Relaxed point defects in GeZr15O32 (P1)

Each is one defect in a periodic cell, named by the atoms that it adds and removes. Nearby atoms may have rearranged, and its site needn't be the most stable one. Unless it was free, the lattice is the bulk crystal's, which may come from another functional.

One O vacancy (Ge2O63Zr30), relaxed in r2SCAN:
95
Lattice="6.5259 -0.0659 -7.9432 -0.067 10.3203 0.0317 7.017 20.6195 8.0668" pbc="T T T"
Zr 6.523 2.701 -6.244
Zr 6.555 7.949 -6.199
O 7.937 11.441 -6.045
O 8.016 6.389 -5.794
O 5.179 1.59 -5.134
O 5.177 6.761 -5.138
O 6.359 4.094 -4.682
O 6.328 9.324 -4.722
Zr 8.247 10.033 -4.174
O 3.446 9.039 -4.115
Zr 8.203 15.151 -4.107
O 3.457 3.853 -3.997
O 9.688 11.542 -3.84
O 9.752 16.639 -3.793
Zr 4.993 5.328 -3.718
Zr 4.95 10.49 -3.688
O 6.879 16.293 -3.051
O 6.936 11.196 -3.03
O 8.054 18.902 -2.737
O 8.142 13.651 -2.603
Zr 10.147 13.099 -2.259
Zr 3.193 2.712 -2.154
Zr 3.22 7.94 -2.241
O 5.182 8.945 -2.073
Zr 10.024 18.165 -2.144
O 5.138 14.09 -1.983
O 4.747 6.427 -1.872
O 4.668 11.574 -1.874
O 11.554 16.703 -1.828
O 11.411 21.854 -1.85
Zr 6.569 12.668 -1.634
Zr 6.685 17.806 -1.646
O 1.906 6.789 -1.156
O 8.66 17.03 -1.111
O 1.769 11.822 -0.955
O 3.049 4.172 -0.735
O 3.022 9.37 -0.745
O 9.876 14.367 -0.686
O 9.91 19.575 -0.695
Zr 5.047 10.053 -0.227
Zr 4.946 15.247 -0.162
O 0.208 3.984 -0.076
O 6.864 19.281 -0.084
Zr 11.845 20.402 -0.134
Zr 11.752 25.524 -0.114
O 0.357 9.369 0.012
O 7.016 14.157 -0.046
O 6.27 11.688 0.143
O 6.485 16.67 0.183
Ge 8.775 20.708 0.249
O 12.967 22.066 0.213
O 13.266 27.088 0.23
Zr 1.728 5.393 0.3
Ge 1.928 10.438 0.311
Zr 8.515 15.633 0.349
O 3.604 11.155 0.862
O 3.616 16.412 0.887
O 10.408 21.508 0.941
O 10.405 26.722 0.882
O 4.787 13.839 1.271
O 4.776 19.005 1.301
O 11.643 29.264 1.289
O 11.578 24.196 1.399
Zr 6.768 18.288 1.743
Zr 6.803 13.022 1.785
O 8.776 19.371 1.844
O 2.03 8.99 1.915
O 1.917 14.105 1.999
O 8.751 24.494 2.003
Zr 3.447 12.646 2.241
O 8.3 16.808 2.155
Zr 3.452 17.832 2.34
Zr 10.234 28.142 2.34
O 8.227 22.03 2.365
Zr 10.226 22.968 2.393
O 5.395 11.93 2.866
O 5.429 17.113 2.866
O 6.621 14.499 3.236
O 6.59 19.663 3.244
Zr 8.511 20.43 3.762
O 3.749 14.214 3.944
Zr 8.496 25.529 3.851
O 3.711 19.364 3.99
O 10.027 21.847 4.235
O 9.997 27.023 4.178
Zr 5.286 15.697 4.266
Zr 5.229 20.799 4.295
O 7.144 21.506 4.94
O 7.155 26.707 4.914
O 8.323 24.087 5.327
O 8.318 29.281 5.255
O 5.551 19.304 5.995
O 5.459 24.461 5.968
Zr 6.982 28.16 6.307
Zr 6.951 22.943 6.353
